Relaxed point defects in Cu2Ga2Te3Se (C2)

Each is one defect in a periodic cell, named by the atoms that it adds and removes. Nearby atoms may have rearranged, and its site needn't be the most stable one. Unless it was free, the lattice is the bulk crystal's, which may come from another functional.

One Cu vacancy (Cu15Ga16Se8Te24), relaxed in r2SCAN+rVV10:
63
Lattice="0 -11.8071 0 -10.455 5.9036 -5.3078 5.2605 -5.9036 -10.5442" pbc="T T T"
Ga -4.655 -9.018 -13.84
Ga -4.597 -3.066 -13.766
Se 0.03 -7.484 -13.189
Se -6.492 1.364 -13.163
Ga -1.91 -11.996 -12.567
Ga -1.883 -6.051 -12.577
Te 2.611 -10.409 -11.804
Te -3.944 -7.477 -11.818
Te 2.605 -4.512 -11.79
Te -4.047 -1.45 -11.797
Cu 0.653 -8.854 -11.303
Cu -5.89 -5.902 -11.331
Cu 0.645 -2.954 -11.315
Te -1.293 -10.357 -10.57
Te -1.306 -4.442 -10.562
Te -7.705 -1.476 -10.587
Te 5.251 -7.412 -10.523
Cu -3.248 -2.902 -9.864
Cu 3.327 -11.799 -9.785
Cu -3.281 -8.908 -9.792
Cu 3.331 -5.866 -9.744
Te -5.216 1.289 -9.422
Te 1.363 -13.353 -9.311
Te 1.379 -7.461 -9.29
Te -5.178 -4.497 -9.32
Ga -7.275 -3.083 -8.579
Ga -7.179 2.776 -8.585
Ga -0.712 -11.946 -8.544
Ga -0.704 -6.049 -8.546
Se -9.122 1.37 -7.963
Se 3.943 -10.43 -7.903
Se -2.611 -7.498 -7.94
Se -2.611 -1.579 -7.931
Ga -4.505 -6.051 -7.318
Ga 2.086 -3.106 -7.325
Ga -4.514 -0.106 -7.344
Ga 2.058 -8.976 -7.233
Te -6.573 -7.469 -6.554
Te -0.022 -10.412 -6.525
Te -0.003 -4.508 -6.535
Te -6.557 -1.563 -6.544
Cu -1.967 -2.954 -6.058
Cu -8.509 0.007 -6.075
Cu -1.978 -8.85 -6.05
Cu -8.527 -5.912 -6.042
Te 2.628 -13.317 -5.274
Te -3.909 -4.457 -5.293
Te -3.916 1.452 -5.291
Cu 0.697 -11.809 -4.513
Cu 0.763 -5.938 -4.548
Cu -5.849 -2.954 -4.528
Cu -5.857 2.95 -4.535
Te -1.235 -7.454 -4.045
Te -7.805 -4.508 -4.037
Te -1.26 -1.564 -4.034
Te -7.818 1.399 -4.046
Ga -3.322 -6.056 -3.273
Ga -3.329 -0.142 -3.27
Se -5.231 -7.488 -2.655
Se 1.306 -10.45 -2.62
Ga -0.588 -8.999 -2.02
Ga -0.562 -3.099 -2.014
Te 0.005 -7.396 -0.007
